Relaxed structures: P6/mmm YB2(10-11) on Pmmn Ag3Sn(100)

4 cells of YB2(10-11) on 2 of Ag3Sn(100), with [2-1-1-3] along [001]; the film is strained by +3.4% and −4.9% in the plane and +0.6% along its normal. The learned potential PET-MAD placed the film on the substrate, for up to three pairs of terminations. DFT then relaxed up to 6 Å on each side of the interface, with the rest of the substrate held and the rest of the film rigid, and the same atoms of each slab alone.

The interface (30 Ag, 48 B, 10 Sn and 24 Y atoms), relaxed in r2SCAN+rVV10:
112
Lattice="5.1652 0 0 0 12.0431 0 0 0 38.4" pbc="T T F"
Sn 0.898 0.003 7.136
Sn 0.898 6.025 7.136
Ag 3.447 1.488 7.392
Ag 0.903 3.01 7.377
Ag 3.447 4.535 7.393
Ag 3.447 7.51 7.392
Ag 0.903 9.031 7.377
Ag 3.447 10.557 7.393
Ag 4.311 0.001 9.74
Ag 1.71 1.463 9.733
Ag 1.707 4.561 9.733
Ag 4.311 6.023 9.74
Ag 1.71 7.484 9.733
Ag 1.707 10.582 9.733
Sn 4.273 3.013 9.752
Sn 4.273 9.035 9.752
Sn 0.869 0 12.141
Ag 3.425 1.506 12.141
Ag 0.894 3.011 12.141
Ag 3.425 4.516 12.141
Sn 0.869 6.021 12.141
Ag 3.425 7.527 12.141
Ag 0.894 9.032 12.141
Ag 3.425 10.537 12.141
Ag 4.325 6.09 14.447
Ag 4.171 0.017 14.528
Ag 1.784 7.378 14.523
Sn 4.191 9.082 14.468
Ag 1.634 1.5 14.601
Sn 4.252 2.987 14.552
Ag 1.71 10.571 14.551
Ag 1.685 4.449 14.699
Ag 0.81 8.875 16.639
Ag 3.819 4.715 16.77
Sn 0.402 11.785 16.913
Ag 3.312 1.557 16.985
Ag 3.401 8.006 17.006
Ag 0.775 2.79 17.222
Sn 1.288 5.959 17.197
Ag 2.928 10.686 17.584
B 2.88 8.833 19.442
B 0.257 2.904 19.5
Y 2.913 3.667 19.473
B 1.523 5.877 19.547
Y 4.239 6.617 19.489
Y 0.375 9.685 19.47
B 4.15 11.914 19.455
Y 1.667 0.71 19.576
B 4.297 1.54 20.083
B 1.733 7.544 20.129
B 3.034 10.54 20.06
B 0.425 4.522 20.168
B 3.22 1.906 21.546
B 0.663 7.928 21.549
B 1.936 10.926 21.529
B 4.514 4.902 21.578
Y 3.341 8.736 21.941
Y 4.609 11.739 21.94
Y 0.728 2.701 21.978
Y 2.033 5.718 21.964
B 2.058 0.526 22.303
B 3.351 3.541 22.32
B 4.638 6.551 22.321
B 0.777 9.565 22.294
B 1.003 0.901 23.866
B 2.295 3.917 23.864
B 3.587 6.935 23.863
B 4.877 9.947 23.857
Y 3.639 1.735 24.231
Y 4.93 4.746 24.231
Y 1.056 7.757 24.231
Y 2.347 10.768 24.231
B 1.112 2.56 24.619
B 2.403 5.571 24.619
B 3.695 8.582 24.619
B 4.986 11.593 24.619
B 0.05 2.949 26.154
B 1.341 5.959 26.154
B 2.632 8.97 26.154
B 3.924 11.981 26.154
Y 1.395 0.762 26.541
Y 2.687 3.773 26.541
Y 3.978 6.783 26.541
Y 0.104 9.794 26.541
B 4.038 1.592 26.919
B 0.164 4.603 26.919
B 1.456 7.614 26.919
B 2.747 10.624 26.919
B 2.971 1.981 28.507
B 4.262 4.992 28.507
B 0.388 8.003 28.507
B 1.679 11.014 28.507
Y 0.423 2.797 28.794
Y 1.714 5.808 28.794
Y 3.006 8.819 28.794
Y 4.297 11.83 28.794
B 1.823 0.618 29.243
B 3.115 3.629 29.243
B 4.406 6.64 29.243
B 0.532 9.65 29.243
B 0.666 1.02 30.759
B 1.957 4.03 30.759
B 3.249 7.041 30.759
B 4.54 10.052 30.759
Y 3.336 1.891 31.316
B 0.802 2.697 31.251
Y 4.627 4.901 31.316
B 2.093 5.708 31.251
Y 0.753 7.912 31.316
B 3.385 8.719 31.251
Y 2.045 10.923 31.316
B 4.676 11.73 31.251

The strained slab of P6/mmm YB2(10-11) alone (48 B and 24 Y atoms), relaxed in r2SCAN+rVV10:
72
Lattice="5.1652 0 0 0 12.0431 0 0 0 25.6" pbc="T T F"
Y 1.644 0.646 6.907
Y 2.935 3.656 6.907
Y 4.227 6.667 6.907
Y 0.353 9.678 6.907
B 0.306 2.86 6.966
B 1.598 5.871 6.966
B 2.889 8.881 6.966
B 4.18 11.892 6.965
B 4.32 1.523 7.465
B 0.446 4.534 7.464
B 1.738 7.545 7.464
B 3.029 10.555 7.465
B 3.179 1.915 8.959
B 4.471 4.925 8.958
B 0.596 7.936 8.958
B 1.888 10.947 8.959
Y 0.723 2.731 9.393
Y 2.014 5.742 9.393
Y 3.305 8.753 9.393
Y 4.597 11.764 9.393
B 2.037 0.553 9.706
B 3.328 3.564 9.706
B 4.619 6.574 9.706
B 0.746 9.585 9.706
B 0.984 0.927 11.271
B 2.275 3.937 11.271
B 3.566 6.948 11.271
B 4.857 9.959 11.271
Y 3.628 1.755 11.641
Y 4.919 4.766 11.641
Y 1.046 7.777 11.641
Y 2.337 10.787 11.641
B 1.101 2.58 12.03
B 2.393 5.591 12.03
B 3.684 8.602 12.03
B 4.975 11.613 12.03
B 0.039 2.969 13.564
B 1.331 5.979 13.564
B 2.622 8.99 13.564
B 3.913 12.001 13.564
Y 1.385 0.782 13.95
Y 2.676 3.793 13.95
Y 3.968 6.803 13.95
Y 0.094 9.814 13.95
B 4.027 1.612 14.329
B 0.154 4.623 14.329
B 1.445 7.634 14.329
B 2.736 10.644 14.329
B 2.96 2.001 15.917
B 4.251 5.012 15.917
B 0.377 8.023 15.917
B 1.669 11.033 15.917
Y 0.412 2.817 16.204
Y 1.704 5.828 16.204
Y 2.995 8.839 16.204
Y 4.286 11.85 16.204
B 1.813 0.638 16.653
B 3.104 3.649 16.653
B 4.395 6.66 16.653
B 0.521 9.67 16.653
B 0.655 1.04 18.169
B 1.947 4.05 18.169
B 3.238 7.061 18.169
B 4.529 10.072 18.169
Y 3.325 1.91 18.726
B 0.791 2.717 18.661
Y 4.617 4.921 18.726
B 2.083 5.728 18.661
Y 0.743 7.932 18.726
B 3.374 8.739 18.661
Y 2.034 10.943 18.726
B 4.665 11.749 18.661
